Relaxed structures: Immm RbO(011) on C2/m Al2O3(100)

4 cells of RbO(011) on 5 of Al2O3(100), with [3-11] along [02-1]; the film is strained by +4.6% and +2.1% in the plane and −2.4% along its normal. The learned potential PET-MAD placed the film on the substrate, for up to three pairs of terminations. DFT then relaxed up to 6 Å on each side of the interface, with the rest of the substrate held and the rest of the film rigid, and the same atoms of each slab alone.

The interface (80 Al, 152 O and 32 Rb atoms), relaxed in r2SCAN+rVV10:
264
Lattice="-5.8057 5.6097 0 -8.7086 -5.6097 0 0 0 53.76" pbc="T T F"
O -7.257 -4.471 7.146
O -10.16 1.139 7.146
O -7.257 1.139 7.146
O -4.354 1.139 7.146
O -1.451 1.139 7.146
O -13.063 -1.299 7.171
O -10.161 -1.299 7.171
O -7.258 -1.299 7.171
O -4.355 -1.299 7.171
O -7.258 4.311 7.171
Al -11.611 -0.076 7.405
Al -8.708 -0.076 7.405
Al -5.805 -0.076 7.405
Al -2.902 -0.076 7.405
Al -5.805 5.534 7.405
Al -10.159 -2.891 7.985
Al -7.256 -2.891 7.985
Al -10.159 2.719 7.985
Al -7.256 2.719 7.985
Al -4.353 2.719 7.985
O -8.708 -2.907 9
O -5.805 -2.907 9
O -8.708 2.703 9
O -5.805 2.703 9
O -2.902 2.703 9
O -11.611 -0.051 9.224
O -8.708 -0.051 9.224
O -5.805 -0.051 9.224
O -2.902 -0.051 9.224
O -5.805 5.559 9.224
Al -13.062 -0.087 10.19
Al -10.159 -0.087 10.19
Al -7.256 -0.087 10.19
Al -4.354 -0.087 10.19
Al -1.451 -0.087 10.19
Al -8.708 -2.812 10.881
Al -5.805 -2.812 10.881
Al -8.708 2.798 10.881
Al -5.805 2.798 10.881
Al -2.902 2.798 10.881
O -10.159 -1.645 10.974
O -7.256 -1.645 10.974
O -4.354 -1.645 10.974
O -7.256 3.965 10.974
O -4.354 3.965 10.974
O -10.159 -4.156 11.079
O -7.256 -4.156 11.079
O -10.159 1.454 11.079
O -7.256 1.454 11.079
O -4.353 1.454 11.079
O -8.709 -2.974 12.827
O -5.806 -2.974 12.827
O -8.709 2.636 12.827
O -5.806 2.636 12.827
O -2.903 2.636 12.827
O -8.709 -5.504 12.955
Al -7.257 -4.326 12.997
O -11.611 0.106 12.955
O -8.709 0.106 12.955
O -5.806 0.106 12.955
O -2.903 0.106 12.955
Al -10.16 1.284 12.997
Al -7.257 1.284 12.997
Al -4.354 1.284 12.997
Al -1.451 1.284 12.997
Al -11.611 -1.447 13.765
Al -8.709 -1.447 13.765
Al -5.806 -1.447 13.765
Al -2.903 -1.448 13.765
Al -5.806 4.162 13.765
O -10.16 -1.497 14.747
O -7.257 -1.497 14.747
O -4.354 -1.497 14.747
O -7.257 4.113 14.747
O -4.354 4.113 14.747
O -10.16 -4.204 14.856
O -7.257 -4.204 14.856
O -10.16 1.406 14.856
O -7.257 1.406 14.856
O -4.354 1.406 14.856
Al -8.709 -4.253 15.838
Al -11.611 1.357 15.838
Al -8.709 1.357 15.838
Al -5.806 1.357 15.838
Al -2.903 1.357 15.838
Al -13.063 -1.375 16.606
Al -10.16 -1.375 16.606
Al -7.257 -1.375 16.606
Al -4.354 -1.375 16.606
O -11.611 -0.197 16.648
O -8.709 -0.197 16.648
O -5.806 -0.197 16.648
O -2.903 -0.197 16.648
Al -7.257 4.235 16.606
O -5.806 5.413 16.648
O -11.611 -2.727 16.776
O -8.709 -2.727 16.776
O -5.806 -2.727 16.776
O -8.709 2.883 16.776
O -5.806 2.883 16.776
O -10.16 -1.549 18.529
O -7.257 -1.549 18.529
O -4.354 -1.549 18.529
O -7.257 4.061 18.529
O -4.354 4.061 18.529
O -10.16 -4.079 18.657
O -7.257 -4.079 18.657
Al -8.709 -2.901 18.699
Al -5.806 -2.901 18.699
O -10.16 1.531 18.657
O -7.257 1.531 18.657
O -4.354 1.531 18.657
Al -8.709 2.709 18.699
Al -5.806 2.709 18.699
Al -2.903 2.709 18.699
Al -13.063 -0.022 19.467
Al -10.16 -0.022 19.467
Al -7.257 -0.022 19.467
Al -4.354 -0.022 19.467
Al -1.451 -0.022 19.467
O -11.611 -0.072 20.449
O -8.709 -0.072 20.449
O -5.806 -0.072 20.449
O -2.903 -0.072 20.449
O -5.806 5.538 20.449
O -11.611 -2.778 20.558
O -8.709 -2.779 20.558
O -5.806 -2.779 20.558
O -8.709 2.831 20.558
O -5.806 2.831 20.558
Al -10.16 -2.828 21.54
Al -7.257 -2.828 21.54
Al -10.16 2.782 21.54
Al -7.257 2.782 21.54
Al -4.354 2.782 21.54
Al -8.709 -5.559 22.308
O -7.257 -4.381 22.349
Al -11.611 0.05 22.308
Al -8.709 0.05 22.308
Al -5.806 0.05 22.308
Al -2.903 0.05 22.308
O -10.16 1.228 22.349
O -7.257 1.228 22.349
O -4.354 1.228 22.349
O -1.451 1.228 22.349
O -13.063 -1.302 22.478
O -10.16 -1.302 22.478
O -7.257 -1.302 22.478
O -4.354 -1.302 22.478
O -7.257 4.308 22.478
O -11.611 -0.125 24.236
O -8.707 -0.124 24.235
O -5.803 -0.121 24.238
O -2.906 -0.124 24.236
O -5.8 5.484 24.234
O -8.705 -2.636 24.349
O -11.613 -2.637 24.355
O -5.807 -2.636 24.351
Al -10.159 -1.47 24.431
Al -7.257 -1.465 24.428
Al -4.353 -1.468 24.425
O -8.705 2.973 24.352
O -5.8 2.969 24.356
Al -7.252 4.14 24.426
Al -4.352 4.141 24.431
Al -8.7 -4.194 25.127
Al -11.611 1.415 25.131
Al -8.702 1.415 25.133
Al -5.795 1.414 25.149
Al -2.914 1.415 25.138
O -7.253 -4.232 26.108
O -10.159 1.38 26.094
O -7.252 1.37 26.106
O -4.352 1.38 26.132
O -1.448 1.376 26.081
O -13.057 -1.372 26.319
O -10.156 -1.376 26.316
O -7.262 -1.375 26.314
O -4.356 -1.371 26.305
O -7.244 4.235 26.303
Al -11.606 -1.39 27.333
Al -8.708 -1.398 27.336
Al -5.807 -1.389 27.313
Al -2.895 -1.392 27.306
Al -5.801 4.213 27.328
Al -7.253 -4.213 27.936
Al -10.147 1.423 27.91
Al -7.266 1.395 27.926
Al -1.455 1.398 27.884
Al -4.336 1.39 27.982
O -8.713 -2.993 28.138
O -8.701 2.633 28.105
O -2.885 2.632 28.147
O -8.715 -5.43 28.167
O -5.798 -2.967 28.152
O -11.594 0.191 28.173
O -8.717 0.182 28.171
O -5.809 0.17 28.189
O -2.884 0.174 28.151
O -5.809 2.628 28.162
Rb -5.078 -1.421 30.97
Rb -10.128 -0.104 31.096
Rb -5.826 2.907 31.13
Rb -9.384 -4.2 31.172
O -3.705 1.018 31.4
O -8.762 2.357 31.478
O -7.964 -1.847 31.595
O -13.055 -0.387 31.597
O -4.622 0.844 32.587
O -8.942 -1.998 32.734
O -9.684 2.198 32.66
O -5.322 5.073 32.738
Rb -2.496 -0.989 33.108
Rb -7.495 0.415 33.138
Rb -6.72 -3.776 33.19
Rb -11.87 -2.398 33.153
Rb -9.035 -2.024 35.49
Rb -4.678 0.788 35.461
Rb -9.749 2.178 35.473
Rb -5.418 5.002 35.491
O -6.887 -3.848 35.91
O -11.967 -2.445 35.91
O -2.533 -1.043 35.91
O -7.613 0.36 35.91
O -7.796 -3.965 37.117
O -3.442 -1.16 37.117
O -8.522 0.242 37.117
O -4.167 3.047 37.117
Rb -6.376 -1.6 37.57
Rb -11.456 -0.198 37.57
Rb -2.022 1.205 37.57
Rb -7.102 2.607 37.57
Rb -7.887 -3.982 39.891
Rb -3.532 -1.177 39.891
Rb -8.613 0.225 39.891
Rb -4.258 3.03 39.891
O -6.474 -1.629 40.343
O -11.554 -0.226 40.343
O -2.12 1.176 40.343
O -7.2 2.579 40.343
O -7.383 -1.746 41.549
O -12.463 -0.344 41.549
O -3.029 1.058 41.549
O -8.109 2.461 41.549
Rb -10.318 -2.186 42.002
Rb -5.963 0.619 42.002
Rb -11.043 2.021 42.002
Rb -6.689 4.826 42.002
Rb -7.448 -1.774 44.334
Rb -12.528 -0.371 44.334
Rb -3.094 1.031 44.334
Rb -8.174 2.433 44.334
O -10.362 -2.181 44.801
O -6.007 0.623 44.801
O -11.087 2.026 44.801
O -6.733 4.831 44.801
O -6.239 -3.754 45.968
O -11.319 -2.352 45.968
O -1.885 -0.949 45.968
O -6.965 0.453 45.968
Rb -9.207 -4.173 46.445
Rb -4.853 -1.368 46.445
Rb -9.933 0.034 46.445
Rb -5.579 2.839 46.445

The strained slab of Immm RbO(011) alone (32 O and 32 Rb atoms), relaxed in r2SCAN+rVV10:
64
Lattice="-5.8057 5.6097 0 -8.7086 -5.6097 0 0 0 28.8" pbc="T T F"
Rb -9.342 -4.208 6.701
Rb -4.985 -1.403 6.701
Rb -10.067 -0.001 6.701
Rb -5.711 2.804 6.7
O -7.949 -1.821 7.191
O -13.028 -0.419 7.191
O -3.592 0.984 7.193
O -8.673 2.386 7.191
O -8.934 -1.984 8.326
O -4.579 0.82 8.326
O -9.659 2.223 8.326
O -5.306 5.027 8.326
Rb -6.735 -3.79 8.811
Rb -11.814 -2.386 8.813
Rb -2.378 -0.985 8.813
Rb -7.459 0.417 8.812
Rb -8.965 -2.005 11.138
Rb -4.611 0.799 11.138
Rb -9.691 2.202 11.138
Rb -5.336 5.007 11.138
O -6.813 -3.831 11.579
O -11.893 -2.429 11.579
O -2.459 -1.026 11.579
O -7.539 0.376 11.579
O -7.722 -3.949 12.786
O -3.368 -1.144 12.786
O -8.448 0.258 12.786
O -4.093 3.063 12.786
Rb -6.302 -1.584 13.239
Rb -11.382 -0.181 13.239
Rb -1.948 1.221 13.239
Rb -7.028 2.624 13.239
Rb -7.813 -3.966 15.56
Rb -3.458 -1.161 15.56
Rb -8.538 0.241 15.56
Rb -4.184 3.046 15.56
O -6.4 -1.612 16.011
O -11.48 -0.21 16.011
O -2.046 1.193 16.011
O -7.126 2.595 16.011
O -7.309 -1.73 17.218
O -12.389 -0.328 17.218
O -2.955 1.075 17.218
O -8.035 2.477 17.218
Rb -10.244 -2.17 17.671
Rb -5.889 0.635 17.671
Rb -10.969 2.038 17.671
Rb -6.615 4.842 17.671
Rb -7.374 -1.758 20.003
Rb -12.454 -0.355 20.003
Rb -3.02 1.047 20.003
Rb -8.1 2.45 20.003
O -10.287 -2.165 20.47
O -5.933 0.64 20.47
O -11.013 2.042 20.47
O -6.659 4.847 20.47
O -6.165 -3.738 21.636
O -11.245 -2.335 21.636
O -1.811 -0.933 21.636
O -6.891 0.469 21.636
Rb -9.133 -4.157 22.114
Rb -4.779 -1.352 22.114
Rb -9.859 0.051 22.114
Rb -5.505 2.855 22.114
